Relaxed surfaces of BaRuGe3 (I4mm)

Miller indices refer to the conventional cell with roughly a = 4.5 Å, c = 10.2 Å. A slab's termination, or an adsorbate's site, needn't be the most stable one. Unless it was free, the lattice is the bulk crystal's, which may come from another functional.

A (112) slab (6 Ba, 18 Ge and 6 Ru atoms), relaxed in r2SCAN with the first 10 atoms held:
30
Lattice="6.0612 0 0 0 6.4669 0 0 0 30.7675" pbc="T T F"
Ru 5.661 0 13.37
Ge 3.941 1.617 14.196
Ba 0.92 3.233 14.202
Ge 3.941 4.85 14.196
Ge 1.65 0 14.663
Ru 3.936 3.233 16.105
Ba 5.256 0 16.937
Ge 2.216 1.617 16.931
Ge 2.216 4.85 16.931
Ge 5.986 3.233 17.398
Ru 2.884 0 8.13
Ba 4.258 3.233 8.562
Ge 1.273 1.539 8.91
Ge 1.273 4.928 8.91
Ge 5.031 0 9.171
Ru 1.31 3.233 10.622
Ge 5.607 1.619 11.436
Ge 5.607 4.848 11.436
Ba 2.64 0 11.527
Ge 3.397 3.233 11.865
Ru 2.186 0 18.889
Ba 3.521 3.233 19.532
Ge 0.497 1.588 19.789
Ge 0.497 4.879 19.789
Ge 4.181 0 20.227
Ru 0.555 3.233 21.632
Ge 4.823 1.71 22.31
Ge 4.823 4.757 22.31
Ba 1.872 0 22.71
Ge 2.692 3.233 22.705

A (100) slab (6 Ba, 18 Ge and 6 Ru atoms), relaxed in r2SCAN:
30
Lattice="4.5728 0 0 0 10.2534 0 0 0 27.232" pbc="T T F"
Ba 0 10.227 7.658
Ge 2.286 2.709 7.891
Ge 2.286 7.607 7.951
Ru 0 3.632 8.084
Ge 0 6.068 8.125
Ge 2.286 0.903 9.958
Ru 2.286 8.737 10.105
Ge 0 2.596 10.25
Ge 0 7.723 10.192
Ba 2.286 5.105 10.303
Ba 0 0.083 12.381
Ge 2.286 7.692 12.385
Ge 0 6.004 12.54
Ge 2.286 2.658 12.614
Ru 0 3.589 12.563
Ge 0 7.785 14.618
Ge 2.286 0.877 14.692
Ru 2.286 8.716 14.669
Ge 0 2.565 14.847
Ba 2.286 5.21 14.851
Ba 0 10.231 16.929
Ge 2.286 2.596 17.04
Ge 2.286 7.723 16.982
Ru 0 3.611 17.127
Ge 0 6.029 17.274
Ge 2.286 0.942 19.107
Ru 2.286 8.759 19.148
Ge 0 2.48 19.281
Ge 0 7.835 19.341
Ba 2.286 5.1 19.574

A (101) slab (8 Ba, 24 Ge and 8 Ru atoms), relaxed in r2SCAN with the first 18 atoms held:
40
Lattice="6.0612 0 0 -2.6113 8.4699 0 0 0 32.5051" pbc="T T F"
Ge 1.329 1.927 13.116
Ge 3.054 6.162 13.116
Ru 3.05 3.695 13.529
Ru -1.287 7.93 13.529
Ge 5.1 2.86 14.516
Ge 0.763 7.095 14.516
Ge 5.666 0.161 15.204
Ge 1.329 4.396 15.204
Ba 2.645 1.392 16.253
Ba -1.691 5.627 16.253
Ge -0.396 2.63 17.292
Ge 1.329 6.865 17.292
Ru 5.661 0.163 17.705
Ru 1.325 4.398 17.705
Ge 3.375 3.563 18.692
Ge -0.961 7.798 18.692
Ge 3.941 0.864 19.38
Ge -0.396 5.099 19.38
Ba -2.513 8.413 7.995
Ge -0.344 5.203 8.82
Ge 3.16 1.317 8.885
Ru 4.837 3.081 9.331
Ru 0.453 7.331 9.422
Ge 1.023 2.627 9.88
Ge 2.372 6.317 10.415
Ge 3.115 3.807 10.979
Ge -1.13 7.768 11.123
Ba 4.419 0.771 12.059
Ba 0.023 4.856 12.161
Ba 0.925 2.102 20.352
Ba 2.655 6.315 20.376
Ge -0.392 7.571 21.408
Ge 3.992 3.31 21.547
Ru 3.989 0.839 21.893
Ru -0.377 5.1 21.92
Ge 0.061 0.043 22.771
Ge 1.705 4.173 22.774
Ge 2.265 1.593 23.438
Ge 3.959 5.739 23.512
Ba 0.949 7.03 24.483

A (001) slab (3 Ba, 9 Ge and 3 Ru atoms), relaxed in r2SCAN with the first 5 atoms held:
15
Lattice="4.5728 0 0 0 4.5728 0 0 0 29.4914" pbc="T T F"
Ge 2.286 0 13.027
Ge 0 2.286 13.027
Ru 2.286 2.286 14.041
Ba 0 0 15.602
Ge 2.286 2.286 16.465
Ge 2.286 0 8.158
Ge 0 2.286 8.158
Ru 0 0 8.706
Ba 2.286 2.286 10.647
Ge 0 0 11.291
Ge 2.286 0 18.192
Ge 0 2.286 18.192
Ru 0 0 19.155
Ba 2.286 2.286 21.058
Ge 0 0 21.419

A (105) slab (6 Ba, 18 Ge and 6 Ru atoms), relaxed in r2SCAN with the first 12 atoms held:
30
Lattice="4.5728 0 0 -2.2864 12.5289 0 0 0 26.5696" pbc="T T F"
Ba 2.286 0.028 11.185
Ge 0 5.244 11.642
Ge 2.286 3.158 12.578
Ru 2.286 5.659 12.568
Ge 2.286 10.824 12.908
Ba 0 8.384 13.056
Ge 0 1.072 13.513
Ru 2.286 1.487 14.439
Ge 0 11.515 14.449
Ge 2.286 6.651 14.779
Ba 0 4.212 14.927
Ge 2.286 9.428 15.385
Ge 2.286 1.367 8.086
Ru 0 1.372 8.743
Ge 2.286 11.627 9.029
Ba 2.286 4.462 9.06
Ge 0 6.915 9.42
Ge 0 9.35 9.937
Ru 2.286 9.935 10.625
Ge 2.286 7.348 10.747
Ge 0 2.584 10.851
Ge 0 7.327 16.209
Ru 0 9.798 16.297
Ge 2.286 2.588 16.601
Ba 0 0.102 17.02
Ge 2.286 5.179 17.21
Ru 0 5.689 18.012
Ge 0 3.318 18.206
Ge 0 10.432 18.461
Ba 2.286 8.033 18.879
